Relaxed crystal structures

CoGa2O4 (Fd-3m), relaxed in r2SCANh:
{"group": "Fd-3m", "origin": 2, "cell": {"a": 8.319}, "sites": [["Co", "8a", 0.125, 0.125, 0.125], ["Ga", "16d", 0.5, 0.5, 0.5], ["O", "32e", 0.262, 0.262, 0.262]]}

Mg2SnO4 (Fd-3m), relaxed in r2SCAN+U:
{"group": "Fd-3m", "origin": 2, "cell": {"a": 8.572}, "sites": [["Mg", "16c", 0, 0, 0], ["Sn", "8b", 0.375, 0.375, 0.375], ["O", "32e", 0.2424, 0.2424, 0.2424]]}
